Relaxed crystal structures

LiNb2O4N (Cmcm), relaxed in r2SCAN:
{"group": "Cmcm", "cell": {"a": 3.817, "b": 9.909, "c": 10.599}, "sites": [["Li", "4c", 0, 0.1695, 0.25], ["Nb", "8f", 0, 0.1375, 0.5825], ["N", "4c", 0, 0.7896, 0.25], ["O", "8f", 0, 0.0434, 0.1129], ["O", "8f", 0, 0.3191, 0.0443]]}

LiTa2O4N (Cmcm), relaxed in r2SCAN:
{"group": "Cmcm", "cell": {"a": 3.819, "b": 9.913, "c": 10.528}, "sites": [["Li", "4c", 0, 0.1701, 0.25], ["Ta", "8f", 0, 0.1371, 0.58], ["N", "4c", 0, 0.7919, 0.25], ["O", "8f", 0, 0.046, 0.1115], ["O", "8f", 0, 0.319, 0.0433]]}

CaHf2O5 (Cmcm), relaxed in r2SCAN:
{"group": "Cmcm", "cell": {"a": 3.958, "b": 10.702, "c": 10.917}, "sites": [["Ca", "4c", 0, 0.1916, 0.25], ["Hf", "8f", 0, 0.1335, 0.5646], ["O", "4c", 0, 0.8025, 0.25], ["O", "8f", 0, 0.0462, 0.106], ["O", "8f", 0, 0.3073, 0.0578]]}

Al3O4F (Cmcm), relaxed in r2SCAN:
{"group": "Cmcm", "cell": {"a": 3.363, "b": 9.554, "c": 10.082}, "sites": [["Al", "4c", 0, 0.154, 0.25], ["Al", "8f", 0, 0.1341, 0.538], ["F", "4c", 0, 0.7112, 0.25], ["O", "8f", 0, 0.0354, 0.1157], ["O", "8f", 0, 0.2983, 0.0834]]}

ScZr2O4N (Cmcm), relaxed in r2SCAN:
{"group": "Cmcm", "cell": {"a": 4.01, "b": 10.451, "c": 10.628}, "sites": [["Sc", "4c", 0, 0.1875, 0.25], ["Zr", "8f", 0, 0.1388, 0.5731], ["N", "4c", 0, 0.7689, 0.25], ["O", "8f", 0, 0.048, 0.1137], ["O", "8f", 0, 0.304, 0.066]]}
